Relaxed crystal structures

CaFe2O6 (P-31m), relaxed in r2SCAN:
{"group": "P-31m", "cell": {"a": 4.845, "c": 5.008}, "sites": [["Ca", "1a", 0, 0, 0], ["Fe", "2d", "1/3", "2/3", 0.5], ["O", "6k", 0.3794, 0, 0.296]]}

MgFe2O6 (P-31m), relaxed in r2SCAN:
{"group": "P-31m", "cell": {"a": 4.75, "c": 4.474}, "sites": [["Mg", "1a", 0, 0, 0], ["Fe", "2d", "1/3", "2/3", 0.5], ["O", "6k", 0.3602, 0, 0.2749]]}
